Relaxed surfaces of OsIr2 (P-3m1)

Miller indices refer to the conventional cell with roughly a = 2.7 Å, c = 6.6 Å. A slab's termination, or an adsorbate's site, needn't be the most stable one. Unless it was free, the lattice is the bulk crystal's, which may come from another functional.

A (0001) slab (4 Ir and 2 Os atoms), relaxed in RPBE:
6
Lattice="2.7404 0 0 -1.3702 2.3733 0 0 0 25.5258" pbc="T T F"
Ir 1.37 0.791 7.233
Os 0 0 9.404
Ir 0 1.582 11.597
Ir 1.37 0.791 13.929
Os 0 0 16.122
Ir 0 1.582 18.293

A (0001) slab with N added as an adsorbate (16 Ir, 1 N and 8 Os atoms), relaxed in RPBE with the first 16 atoms held:
25
Lattice="5.4809 0 0 -2.7404 4.7466 0 0 0 25.5258" pbc="T T F"
Ir 1.37 0.791 5.983
Ir 4.111 0.791 5.983
Ir 0 3.164 5.983
Ir 2.74 3.164 5.983
Os 0 0 8.154
Os 2.74 0 8.154
Os -1.37 2.373 8.154
Os 1.37 2.373 8.154
Ir 0 1.582 10.347
Ir 2.74 1.582 10.347
Ir -1.37 3.955 10.347
Ir 1.37 3.955 10.347
Ir 1.37 0.791 12.679
Ir 4.111 0.791 12.679
Ir 0 3.164 12.679
Ir 2.74 3.164 12.679
Os 0 0 14.823
Os 2.74 0.012 14.9
Os 1.38 2.367 14.9
Os 4.101 2.367 14.9
Ir 0 1.624 17.11
Ir 2.741 1.582 17.051
Ir -1.334 3.935 17.11
Ir 1.334 3.935 17.11
N 0 0 18.252

A (0001) slab with N added as an adsorbate (16 Ir, 1 N and 8 Os atoms), relaxed in RPBE with the first 16 atoms held:
25
Lattice="5.4809 0 0 -2.7404 4.7466 0 0 0 25.5258" pbc="T T F"
Ir 1.37 0.791 5.983
Ir 4.111 0.791 5.983
Ir 0 3.164 5.983
Ir 2.74 3.164 5.983
Os 0 0 8.154
Os 2.74 0 8.154
Os -1.37 2.373 8.154
Os 1.37 2.373 8.154
Ir 0 1.582 10.347
Ir 2.74 1.582 10.347
Ir -1.37 3.955 10.347
Ir 1.37 3.955 10.347
Ir 1.37 0.791 12.679
Ir 4.111 0.791 12.679
Ir 0 3.164 12.679
Ir 2.74 3.164 12.679
Os -1.37 2.373 14.83
Os 1.37 2.378 14.883
Os 0.004 4.744 14.883
Os 2.736 4.744 14.883
Ir -0.009 1.587 17.13
Ir 2.749 1.587 17.13
Ir -1.37 3.945 17.13
Ir 1.37 3.955 17.053
N 1.37 0.791 18.35

A (0001) slab with O added as an adsorbate (16 Ir, 1 O and 8 Os atoms), relaxed in RPBE with the first 16 atoms held:
25
Lattice="5.4809 0 0 -2.7404 4.7466 0 0 0 25.5258" pbc="T T F"
Ir 1.37 0.791 5.983
Ir 4.111 0.791 5.983
Ir 0 3.164 5.983
Ir 2.74 3.164 5.983
Os 0 0 8.154
Os 2.74 0 8.154
Os -1.37 2.373 8.154
Os 1.37 2.373 8.154
Ir 0 1.582 10.347
Ir 2.74 1.582 10.347
Ir -1.37 3.955 10.347
Ir 1.37 3.955 10.347
Ir 1.37 0.791 12.679
Ir 4.111 0.791 12.679
Ir 0 3.164 12.679
Ir 2.74 3.164 12.679
Os -1.37 2.373 14.906
Os 1.37 2.378 14.88
Os 0.004 4.744 14.88
Os 2.736 4.744 14.88
Ir 1.37 3.955 17.042
Ir 0.017 1.572 17.078
Ir 2.723 1.572 17.078
Ir -1.37 3.975 17.078
O 1.37 0.791 18.504

A (0001) slab with O added as an adsorbate (16 Ir, 1 O and 8 Os atoms), relaxed in RPBE with the first 16 atoms held:
25
Lattice="5.4809 0 0 -2.7404 4.7466 0 0 0 25.5258" pbc="T T F"
Ir 1.37 0.791 5.983
Ir 4.111 0.791 5.983
Ir 0 3.164 5.983
Ir 2.74 3.164 5.983
Os 0 0 8.154
Os 2.74 0 8.154
Os -1.37 2.373 8.154
Os 1.37 2.373 8.154
Ir 0 1.582 10.347
Ir 2.74 1.582 10.347
Ir -1.37 3.955 10.347
Ir 1.37 3.955 10.347
Ir 1.37 0.791 12.679
Ir 4.111 0.791 12.679
Ir 0 3.164 12.679
Ir 2.74 3.164 12.679
Os 0 0 14.835
Os -1.368 2.375 14.904
Os 1.368 2.375 14.904
Os 0 4.744 14.904
Ir 2.741 1.582 17.04
Ir 0 1.578 17.089
Ir -1.373 3.958 17.089
Ir 1.374 3.957 17.089
O 0 0 18.466
